Relaxed crystal structures

CsBe4AsP2 (P4/mmm), relaxed in r2SCAN+rVV10:
{"group": "P4/mmm", "cell": {"a": 3.714, "c": 10.151}, "sites": [["Cs", "1a", 0, 0, 0], ["As", "1b", 0, 0, 0.5], ["P", "2h", 0.5, 0.5, 0.2435], ["Be", "4i", 0, 0.5, 0.3542]]}

CsBe4SbAs2 (P4/mmm), relaxed in r2SCAN+rVV10:
{"group": "P4/mmm", "cell": {"a": 3.879, "c": 10.609}, "sites": [["Cs", "1a", 0, 0, 0], ["Sb", "1b", 0, 0, 0.5], ["As", "2h", 0.5, 0.5, 0.2315], ["Be", "4i", 0, 0.5, 0.3439]]}

CsBeAlAs2 (I-4m2), relaxed in r2SCAN+rVV10:
{"group": "I-4m2", "cell": {"a": 3.96, "c": 15.286}, "sites": [["Cs", "2a", 0, 0, 0], ["Be", "2c", 0, 0.5, 0.25], ["Al", "2d", 0, 0.5, 0.75], ["As", "4e", 0, 0, 0.3431]]}

CsBeAs (P63/mmc), relaxed in r2SCAN:
{"group": "P6_3/mmc", "cell": {"a": 3.915, "c": 11.948}, "sites": [["Cs", "2a", 0, 0, 0], ["Be", "2c", "1/3", "2/3", 0.25], ["As", "2d", "1/3", "2/3", 0.75]]}

CsY2AsS2 (P-3m1), relaxed in r2SCAN+rVV10:
{"group": "P-3m1", "cell": {"a": 4.08, "c": 11.377}, "sites": [["Cs", "1a", 0, 0, 0], ["S", "2d", "1/3", "2/3", 0.2231], ["Y", "2d", "2/3", "1/3", 0.3498], ["As", "1b", 0, 0, 0.5]]}

CsSc2AsS2 (P-3m1), relaxed in r2SCAN:
{"group": "P-3m1", "cell": {"a": 3.876, "c": 11.145}, "sites": [["Cs", "1a", 0, 0, 0], ["S", "2d", "1/3", "2/3", 0.2336], ["Sc", "2d", "2/3", "1/3", 0.3553], ["As", "1b", 0, 0, 0.5]]}

CsY3As2S2 (R-3m), relaxed in r2SCAN:
{"group": "R-3m", "cell": {"a": 4.108, "c": 44.381}, "sites": [["Cs", "3a", 0, 0, 0], ["S", "6c", 0, 0, 0.3911], ["Y", "6c", 0, 0, 0.2432], ["As", "6c", 0, 0, 0.1287], ["Y", "3b", 0, 0, 0.5]]}

CsSc2AsS2 (P-3m1), relaxed in r2SCAN+rVV10:
{"group": "P-3m1", "cell": {"a": 3.856, "c": 11.1}, "sites": [["Cs", "1a", 0, 0, 0], ["S", "2d", "1/3", "2/3", 0.2326], ["Sc", "2d", "2/3", "1/3", 0.3549], ["As", "1b", 0, 0, 0.5]]}

CsLu3As2Se2 (R-3m), relaxed in r2SCAN:
{"group": "R-3m", "cell": {"a": 4.074, "c": 44.847}, "sites": [["Cs", "3a", 0, 0, 0], ["Se", "6c", 0, 0, 0.3927], ["Lu", "6c", 0, 0, 0.2396], ["As", "6c", 0, 0, 0.1304], ["Lu", "3b", 0, 0, 0.5]]}

CsLu3As2Se2 (R-3m), relaxed in r2SCAN+rVV10:
{"group": "R-3m", "cell": {"a": 4.052, "c": 44.614}, "sites": [["Cs", "3a", 0, 0, 0], ["Se", "6c", 0, 0, 0.3924], ["Lu", "6c", 0, 0, 0.2397], ["As", "6c", 0, 0, 0.1303], ["Lu", "3b", 0, 0, 0.5]]}
